Relaxed point defects in CdGeIn10Te12Se6 (P1)

Each is one defect in a periodic cell, named by the atoms that it adds and removes. Nearby atoms may have rearranged, and its site needn't be the most stable one. Unless it was free, the lattice is the bulk crystal's, which may come from another functional.

One interstitial Ag atom (AgCd2Ge2In20Se12Te24), relaxed in r2SCAN+rVV10 with the lattice free:
61
Lattice="12.8908 0.0054 -0.0076 -4.2992 -9.8627 -7.0876 0.0685 22.2733 0.0192" pbc="T T T"
In -0.186 -8.848 -7.058
In 3.716 -8.803 -7.085
In -0.246 -1.322 -7.08
In -2.723 2.314 -7.058
In 6.268 9.774 -7.072
In 6.217 -5.102 -7.021
Ge 3.815 6.035 -6.957
In -0.312 6.065 -6.959
Cd 3.644 -1.347 -6.906
In 6.248 2.299 -6.939
Se 8.211 11.287 -6.47
Te -0.322 -4.173 -6.429
Te 6.429 7.009 -6.409
Te -0.137 10.693 -6.38
Te 6.268 -7.848 -6.284
Te -2.747 -7.698 -6.316
Te 3.713 -4.114 -6.276
Te -2.812 -0.409 -6.311
Te 6.262 -0.441 -6.347
Te -0.176 3.296 -6.304
Te 3.677 3.364 -6.309
Te -2.875 7.047 -6.284
Te 3.718 10.732 -6.307
Se 1.747 -7.525 -6.091
Se 8.414 -4 -6.133
Se 1.628 -0.001 -6.101
Se 8.221 3.629 -6.067
Se 1.854 7.088 -6.033
Ag 7.811 11.114 -3.948
In -0.473 -4.017 -3.566
In 5.987 -0.352 -3.569
In 6.003 7.06 -3.615
In -0.383 10.761 -3.612
In 3.949 -3.719 -3.506
In 10.44 -0.057 -3.521
In -0.524 3.334 -3.519
In 4.018 3.635 -3.49
In 10.469 7.399 -3.55
In 3.981 11.062 -3.516
In 5.932 14.576 -3.486
In 10.469 14.904 -3.444
Te 1.605 -2.298 -2.894
Te 10 -2.756 -2.808
Te 3.576 0.95 -2.765
Te 8.086 1.378 -2.792
Te 3.612 8.364 -2.803
Te 1.666 12.517 -2.778
Te 10.051 4.711 -2.719
Te 8.099 8.639 -2.678
Te 10.199 12.189 -2.712
Te 3.582 15.867 -2.678
Se 6.08 -2.694 -2.563
Se 6.095 4.734 -2.572
Te 1.625 5.037 -2.643
Se -0.274 15.905 -2.577
Te 8.08 16.204 -2.59
Se -0.411 1.032 -2.463
Se -0.34 8.451 -2.545
Se 5.992 12.228 -2.413
Cd 1.607 19.592 -0.056
Ge 1.621 4.702 -0.014
